Relaxed crystal structures

K3Ag3Bi2 (R-3m), relaxed in r2SCAN:
{"group": "R-3m", "cell": {"a": 6.205, "c": 23.209}, "sites": [["K", "3b", 0, 0, 0.5], ["K", "6c", 0, 0, 0.0843], ["Ag", "9e", 0.5, 0, 0], ["Bi", "6c", 0, 0, 0.2399]]}

Ag2WTe4 (I-42m), relaxed in r2SCAN:
{"group": "I-42m", "cell": {"a": 6.193, "c": 12.025}, "sites": [["W", "2a", 0, 0, 0], ["Ag", "4c", 0, 0.5, 0], ["Te", "8i", 0.2277, 0.2277, 0.1371]]}

Ag3TaTe4 (I-42m), relaxed in r2SCAN:
{"group": "I-42m", "cell": {"a": 6.414, "c": 12.517}, "sites": [["Ta", "2a", 0, 0, 0], ["Ag", "2b", 0, 0, 0.5], ["Ag", "4d", 0, 0.5, 0.25], ["Te", "8i", 0.2369, 0.2369, 0.1203]]}

Ag3TaTe4 (Pm), relaxed in r2SCAN:
{"group": "Pm", "cell": {"a": 8.568, "b": 3.775, "c": 7.203, "beta": 89.55}, "sites": [["Ta", "1a", 0, 0, 0], ["Te", "1a", 0.2572, 0, 0.1757], ["Te", "1b", 0.8087, 0.5, 0.1667], ["Te", "1a", 0.5594, 0, 0.7386], ["Te", "1b", 0.0434, 0.5, 0.7171], ["Ag", "1a", 0.2736, 0, 0.5699], ["Ag", "1b", 0.7478, 0.5, 0.5545], ["Ag", "1a", 0.5567, 0, 0.3493]]}

Ag3TaTe4 (Pm), no spin, relaxed in r2SCAN:
{"group": "Pm", "cell": {"a": 7.791, "b": 3.827, "c": 7.178, "beta": 92.52}, "sites": [["Ta", "1a", 0.017, 0, 0.013], ["Te", "1a", 0.3139, 0, 0.2144], ["Te", "1b", 0.8593, 0.5, 0.2243], ["Te", "1a", 0.6531, 0, 0.8007], ["Te", "1b", 0.0598, 0.5, 0.7284], ["Ag", "1a", 0.3218, 0, 0.608], ["Ag", "1b", 0.3937, 0.5, -0.0827], ["Ag", "1a", 0.6452, 0, 0.4219]]}
